Relaxed structures: Al0.125Ga0.875As/In0.0625Al0.125Ga0.8125As on GaAs(001)

Each layer is strained to the substrate's lattice, and an alloy is one quasirandom cell.

A superlattice of the two layers (Al6As48Ga40In2), relaxed in r2SCAN:
96
Lattice="7.9917 0 0 0 7.9917 0 0 0 34.0796" pbc="T T T"
Ga 0 3.997 0.694
Ga 3.996 3.998 0.741
Ga 3.995 7.99 0.701
Al 7.991 7.99 0.689
As 1.993 0 2.11
As 5.998 0.001 2.109
As 1.988 3.995 2.127
As 6.005 3.993 2.128
Ga 1.996 1.995 3.534
Al 5.995 1.992 3.53
Ga 1.996 5.997 3.531
Ga 5.996 5.996 3.528
As 3.998 1.998 4.94
As 7.989 1.995 4.943
As 0 5.996 4.943
As 3.996 5.994 4.94
Ga 0.002 0 6.353
Ga 3.995 0 6.354
Ga 0.002 3.996 6.354
Ga 3.994 3.996 6.354
As 5.997 0 7.762
As 1.998 3.997 7.766
As 5.994 3.996 7.765
As 1.996 7.991 7.763
Ga 1.994 1.996 9.174
Ga 5.997 1.996 9.174
Ga 1.995 5.996 9.174
Ga 5.998 5.996 9.174
As 0 1.993 10.596
As 3.996 1.987 10.577
As 0.001 5.998 10.595
As 3.995 6.005 10.576
Ga 0 3.997 12.003
Ga 3.996 3.997 11.959
Ga 3.995 7.99 12.009
Al 7.99 7.989 12.015
As 2 0 13.429
As 5.992 0 13.43
As 2.024 3.996 13.388
As 5.968 3.991 13.388
Ga 2.024 2.017 14.824
Al 5.972 2.014 14.823
Ga 2.023 5.974 14.821
Ga 5.97 5.972 14.819
As -0.001 2.095 16.177
As 0.001 5.903 16.18
As 3.999 1.999 16.278
As 3.996 5.992 16.277
In 0.001 0.003 17.686
Ga 3.994 0 17.704
Ga 0.002 3.997 17.688
Ga 3.994 3.996 17.7
As 1.996 3.997 19.119
As 5.996 3.996 19.118
As 2.084 0 19.202
As 5.907 0.001 19.201
Ga 2.011 2.017 20.567
Ga 5.979 2.017 20.567
Ga 2.011 5.976 20.567
Ga 5.98 5.976 20.566
As -0.001 1.996 21.97
As 3.996 2.012 21.991
As 0.001 5.995 21.969
As 3.995 5.981 21.989
Ga 0 3.997 23.386
Ga 3.996 3.998 23.392
Ga 3.995 7.991 23.395
Al 7.99 7.99 23.392
As 1.996 0 24.813
As 5.995 0.002 24.815
As 2.011 3.996 24.793
As 5.981 3.992 24.794
Ga 2.017 2.011 26.22
Al 5.975 2.01 26.218
Ga 2.016 5.98 26.217
Ga 5.976 5.979 26.214
As 7.989 2.089 27.579
As 0 5.908 27.582
As 3.997 1.996 27.667
As 3.996 5.995 27.666
In 0 0.003 29.095
Ga 3.994 0 29.098
Ga 0.001 3.997 29.082
Ga 3.994 3.996 29.086
As 1.999 3.997 30.508
As 5.992 3.996 30.507
As 2.09 0 30.604
As 5.9 0.001 30.603
Ga 2.016 2.022 31.963
Ga 5.975 2.022 31.963
Ga 2.016 5.971 31.962
Ga 5.975 5.971 31.962
As 0 2 33.356
As 3.995 2.023 33.396
As 0.001 5.992 33.354
As 3.995 5.97 33.394
